Relaxed structures: Rb2PdO2

In Rb2PdO2, one O atom in 14 was replaced by N, F or S. All runs used one cell of 35 atoms, in which the atoms and the lattice relaxed.

Rb2PdO2 (Immm), relaxed in HSE06:
{"group": "Immm", "cell": {"a": 3.174, "b": 6.231, "c": 9.099}, "sites": [["O", "4g", 0, 0.2109, 0], ["Pd", "2b", 0, 0.5, 0.5], ["Rb", "4i", 0, 0, 0.3239]]}

N substituting for O in Rb2PdO2 (Immm), 1 in 14, spin-polarized, relaxed in HSE06:
35
Lattice="-6.3497 -6.2473 0 0 0 9.1263 -7.9376 3.1241 -4.5632" pbc="T T T"
Rb -9.521 0.013 -2.959
Rb -11.103 -3.087 -1.61
Rb -7.939 -3.135 -1.602
O -9.542 -4.934 0
O -6.348 -4.927 0
O -6.352 -1.36 0
O -9.554 -1.325 0
O -3.148 -1.332 0
Pd -7.91 -0.01 0
Pd -4.79 -0.014 0
Pd -1.593 0.001 0
N -6.35 1.211 0
O -9.507 1.323 0
Rb -11.103 -3.087 1.61
Rb -7.939 -3.135 1.602
Rb -4.756 -3.128 1.603
Rb -6.362 -6.213 2.951
Rb -9.521 0.013 2.959
Rb -6.351 -0.012 2.985
Rb -3.18 0.003 2.959
O -7.935 -4.433 4.563
O -4.762 -4.425 4.563
Pd -12.7 -3.121 4.563
Pd -9.525 -3.12 4.563
Pd -6.348 -3.113 4.563
Pd -3.17 -3.113 4.563
O -11.111 -1.807 4.563
O -7.94 -1.803 4.563
O -4.764 -1.794 4.563
O -7.936 1.814 4.563
O -4.762 1.81 4.563
Rb -6.351 -0.012 6.142
Rb -6.362 -6.213 6.175
Rb -3.18 0.003 6.168
Rb -4.756 -3.128 7.523

N substituting for O in Rb2PdO2 (Immm), 1 in 14, spin-polarized, relaxed in PBEsol:
35
Lattice="-6.3632 -6.145 0 0 0 8.9941 -7.9539 3.0723 -4.4971" pbc="T T T"
Rb -9.542 0.01 -2.902
Rb -7.957 -3.082 -1.595
Rb -11.13 -3.05 -1.598
O -9.561 -4.836 0
O -6.363 -4.833 0
O -6.365 -1.362 0
O -9.572 -1.304 0
O -3.156 -1.311 0
Pd -7.924 -0.009 0
Pd -4.803 -0.013 0
Pd -1.597 0.006 0
N -6.362 1.189 0
O -9.528 1.318 0
Rb -7.957 -3.082 1.595
Rb -4.768 -3.081 1.596
Rb -11.13 -3.05 1.598
Rb -6.371 -6.122 2.898
Rb -9.542 0.01 2.902
Rb -6.364 -0.009 2.929
Rb -3.184 0.008 2.903
O -7.951 -4.37 4.497
O -4.77 -4.361 4.497
Pd -12.728 -3.069 4.497
Pd -9.545 -3.068 4.497
Pd -6.361 -3.062 4.497
Pd -3.175 -3.057 4.497
O -11.135 -1.765 4.497
O -7.957 -1.761 4.497
O -4.771 -1.753 4.497
O -7.956 1.775 4.497
O -4.772 1.77 4.497
Rb -6.371 -6.122 6.096
Rb -6.364 -0.009 6.065
Rb -3.184 0.008 6.091
Rb -4.768 -3.081 7.398

N substituting for O in Rb2PdO2 (Immm), 1 in 14, spin-polarized, relaxed in r2SCAN:
35
Lattice="-6.3956 -6.2208 0 0 0 9.046 -7.9948 3.1107 -4.523" pbc="T T T"
Rb -9.591 0.012 -2.917
Rb -11.184 -3.078 -1.613
Rb -7.997 -3.121 -1.605
O -9.612 -4.897 0
O -6.395 -4.894 0
O -6.398 -1.375 0
O -9.619 -1.324 0
O -3.174 -1.332 0
Pd -7.963 -0.008 0
Pd -4.829 -0.012 0
Pd -1.607 0.004 0
N -6.395 1.21 0
O -9.574 1.333 0
Rb -11.184 -3.078 1.613
Rb -7.997 -3.121 1.605
Rb -4.791 -3.116 1.607
Rb -6.407 -6.19 2.908
Rb -9.591 0.012 2.917
Rb -6.397 -0.012 2.945
Rb -3.202 0.005 2.916
O -7.992 -4.426 4.523
O -4.794 -4.417 4.523
Pd -12.793 -3.108 4.523
Pd -9.594 -3.107 4.523
Pd -6.393 -3.101 4.523
Pd -3.19 -3.097 4.523
O -11.191 -1.788 4.523
O -7.997 -1.784 4.523
O -4.797 -1.775 4.523
O -7.997 1.796 4.523
O -4.797 1.791 4.523
Rb -6.407 -6.19 6.138
Rb -6.397 -0.012 6.101
Rb -3.202 0.005 6.13
Rb -4.791 -3.116 7.439

F substituting for O in Rb2PdO2 (Immm), 1 in 14, spin-polarized, relaxed in HSE06:
35
Lattice="-6.4798 -6.2847 0 0 0 9.0711 -8.0452 3.0848 -4.5356" pbc="T T T"
Rb -9.682 -0.049 -2.916
Rb -11.283 -3.1 -1.653
Rb -8.076 -3.143 -1.591
O -9.581 -4.988 0
O -6.451 -4.989 0
O -9.886 -1.456 0
O -6.285 -1.274 0
O -3.17 -1.326 0
Pd -8.148 -0.128 0
Pd -4.665 -0.009 0
Pd -1.536 -0.022 0
O -9.825 1.233 0
F -6.14 1.511 0
Rb -4.858 -3.151 1.601
Rb -8.076 -3.143 1.591
Rb -11.283 -3.1 1.653
Rb -6.455 -0.069 2.927
Rb -9.682 -0.049 2.916
Rb -0.026 -0.01 2.934
Rb -3.239 -0.028 2.954
O -8.109 -4.498 4.536
O -4.952 -4.495 4.536
Pd -12.891 -3.207 4.536
Pd -9.702 -3.188 4.536
Pd -6.524 -3.173 4.536
Pd -3.351 -3.175 4.536
O -11.305 -1.88 4.536
O -8.119 -1.862 4.536
O -4.943 -1.846 4.536
O -7.997 1.751 4.536
O -4.819 1.777 4.536
Rb -6.455 -0.069 6.144
Rb -3.239 -0.028 6.117
Rb -0.026 -0.01 6.137
Rb -4.858 -3.151 7.47

F substituting for O in Rb2PdO2 (Immm), 1 in 14, spin-polarized, relaxed in PBEsol:
35
Lattice="-6.4739 -6.1685 0 0 0 8.9333 -8.0497 3.0399 -4.4667" pbc="T T T"
Rb -9.68 -0.037 -2.862
Rb -11.276 -3.057 -1.634
Rb -8.067 -3.079 -1.58
O -9.592 -4.873 0
O -6.45 -4.882 0
O -9.843 -1.407 0
O -6.35 -1.251 0
O -3.176 -1.318 0
Pd -8.139 -0.109 0
Pd -4.705 -0.011 0
Pd -1.552 -0.021 0
O -9.795 1.229 0
F -6.219 1.494 0
Rb -11.276 -3.057 1.634
Rb -8.067 -3.079 1.58
Rb -4.854 -3.091 1.588
Rb -6.455 -0.055 2.868
Rb -9.68 -0.037 2.862
Rb -3.236 -0.021 2.89
Rb -0.025 -0.012 2.875
O -8.099 -4.421 4.467
O -4.928 -4.423 4.467
Pd -12.893 -3.135 4.467
Pd -9.695 -3.12 4.467
Pd -6.508 -3.111 4.467
Pd -3.33 -3.114 4.467
O -11.3 -1.821 4.467
O -8.104 -1.808 4.467
O -4.919 -1.798 4.467
O -8.009 1.718 4.467
O -4.822 1.741 4.467
Rb -3.236 -0.021 6.044
Rb -6.455 -0.055 6.065
Rb -0.025 -0.012 6.059
Rb -4.854 -3.091 7.345

F substituting for O in Rb2PdO2 (Immm), 1 in 14, spin-polarized, relaxed in r2SCAN:
35
Lattice="-6.5114 -6.2446 0 0 0 8.9907 -8.0924 3.0733 -4.4953" pbc="T T T"
Rb -9.736 -0.042 -2.877
Rb -11.341 -3.094 -1.647
Rb -8.113 -3.113 -1.592
O -9.646 -4.933 0
O -6.49 -4.941 0
O -9.912 -1.437 0
O -6.349 -1.274 0
O -3.201 -1.329 0
Pd -8.18 -0.112 0
Pd -4.717 -0.008 0
Pd -1.559 -0.018 0
O -9.861 1.247 0
F -6.226 1.506 0
Rb -11.341 -3.094 1.647
Rb -8.113 -3.113 1.592
Rb -4.882 -3.135 1.604
Rb -6.489 -0.057 2.885
Rb -9.736 -0.042 2.877
Rb -3.255 -0.022 2.91
Rb -0.023 -0.02 2.895
O -8.146 -4.478 4.495
O -4.962 -4.48 4.495
Pd -12.966 -3.176 4.495
Pd -9.75 -3.161 4.495
Pd -6.546 -3.151 4.495
Pd -3.351 -3.152 4.495
O -11.364 -1.847 4.495
O -8.153 -1.832 4.495
O -4.954 -1.819 4.495
O -8.055 1.737 4.495
O -4.85 1.761 4.495
Rb -6.489 -0.057 6.106
Rb -3.255 -0.022 6.081
Rb -0.023 -0.02 6.095
Rb -4.882 -3.135 7.387

S substituting for O in Rb2PdO2 (Immm), 1 in 14, relaxed in HSE06:
35
Lattice="-6.4172 -6.3451 0 0 0 9.1734 -8.022 3.173 -4.5867" pbc="T T T"
Rb -9.598 0.02 -2.976
Rb -11.197 -2.99 -1.716
Rb -8.026 -3.2 -1.596
O -6.4 -5.056 0
O -9.736 -1.409 0
O -6.423 -1.395 0
O -3.096 -1.445 0
Pd -8.136 -0.102 0
Pd -4.695 -0.121 0
Pd -1.542 -0.074 0
O -9.68 1.244 0
O -3.143 1.204 0
S -6.409 1.377 0
Rb -8.026 -3.2 1.596
Rb -4.802 -3.157 1.598
Rb -11.197 -2.99 1.716
Rb -6.476 -6.154 2.901
Rb -9.598 0.02 2.976
Rb -6.417 -0.014 3.003
Rb -3.229 -0.006 2.983
O -8.037 -4.467 4.587
O -4.877 -4.472 4.587
Pd -12.808 -3.189 4.587
Pd -9.624 -3.16 4.587
Pd -3.271 -3.199 4.587
Pd -6.445 -3.146 4.587
O -11.228 -1.849 4.587
O -8.039 -1.835 4.587
O -4.83 -1.848 4.587
O -7.958 1.819 4.587
O -4.788 1.855 4.587
Rb -6.417 -0.014 6.171
Rb -3.229 -0.006 6.19
Rb -6.476 -6.154 6.272
Rb -4.802 -3.157 7.576

S substituting for O in Rb2PdO2 (Immm), 1 in 14, relaxed in PBEsol:
35
Lattice="-6.4331 -6.2336 0 0 0 9.0343 -8.0411 3.1165 -4.5172" pbc="T T T"
Rb -9.622 0.015 -2.916
Rb -11.218 -2.952 -1.702
Rb -8.044 -3.137 -1.587
O -6.417 -4.946 0
O -9.754 -1.394 0
O -6.437 -1.379 0
O -3.105 -1.426 0
Pd -8.148 -0.095 0
Pd -4.713 -0.114 0
Pd -1.552 -0.063 0
O -9.701 1.243 0
O -3.156 1.209 0
S -6.425 1.354 0
Rb -8.044 -3.137 1.587
Rb -4.814 -3.107 1.59
Rb -11.218 -2.952 1.702
Rb -6.497 -6.06 2.843
Rb -9.622 0.015 2.916
Rb -6.432 -0.018 2.947
Rb -3.236 -0.005 2.922
O -8.058 -4.403 4.517
O -4.882 -4.409 4.517
Pd -12.843 -3.128 4.517
Pd -9.648 -3.105 4.517
Pd -6.458 -3.094 4.517
Pd -3.273 -3.14 4.517
O -11.254 -1.802 4.517
O -8.057 -1.793 4.517
O -4.841 -1.804 4.517
O -7.983 1.781 4.517
O -4.805 1.811 4.517
Rb -6.432 -0.018 6.087
Rb -3.236 -0.005 6.112
Rb -6.497 -6.06 6.192
Rb -4.814 -3.107 7.444

S substituting for O in Rb2PdO2 (Immm), 1 in 14, relaxed in r2SCAN:
35
Lattice="-6.4635 -6.3136 0 0 0 9.0944 -8.0799 3.1573 -4.5472" pbc="T T T"
Rb -9.667 0.019 -2.933
Rb -11.271 -2.981 -1.716
Rb -8.083 -3.181 -1.599
O -6.448 -5.011 0
O -9.798 -1.408 0
O -6.469 -1.404 0
O -3.122 -1.444 0
Pd -8.187 -0.097 0
Pd -4.735 -0.117 0
Pd -1.56 -0.065 0
O -3.173 1.223 0
O -9.745 1.261 0
S -6.455 1.374 0
Rb -8.083 -3.181 1.599
Rb -4.836 -3.148 1.602
Rb -11.271 -2.981 1.716
Rb -6.529 -6.131 2.859
Rb -9.667 0.019 2.933
Rb -3.253 -0.003 2.94
Rb -6.463 -0.026 2.967
O -8.096 -4.459 4.547
O -4.904 -4.462 4.547
Pd -12.905 -3.17 4.547
Pd -3.288 -3.179 4.547
Pd -9.694 -3.145 4.547
Pd -6.489 -3.133 4.547
O -11.308 -1.826 4.547
O -8.096 -1.817 4.547
O -4.863 -1.826 4.547
O -8.023 1.803 4.547
O -4.828 1.833 4.547
Rb -6.463 -0.026 6.128
Rb -6.529 -6.131 6.235
Rb -3.253 -0.003 6.154
Rb -4.836 -3.148 7.493
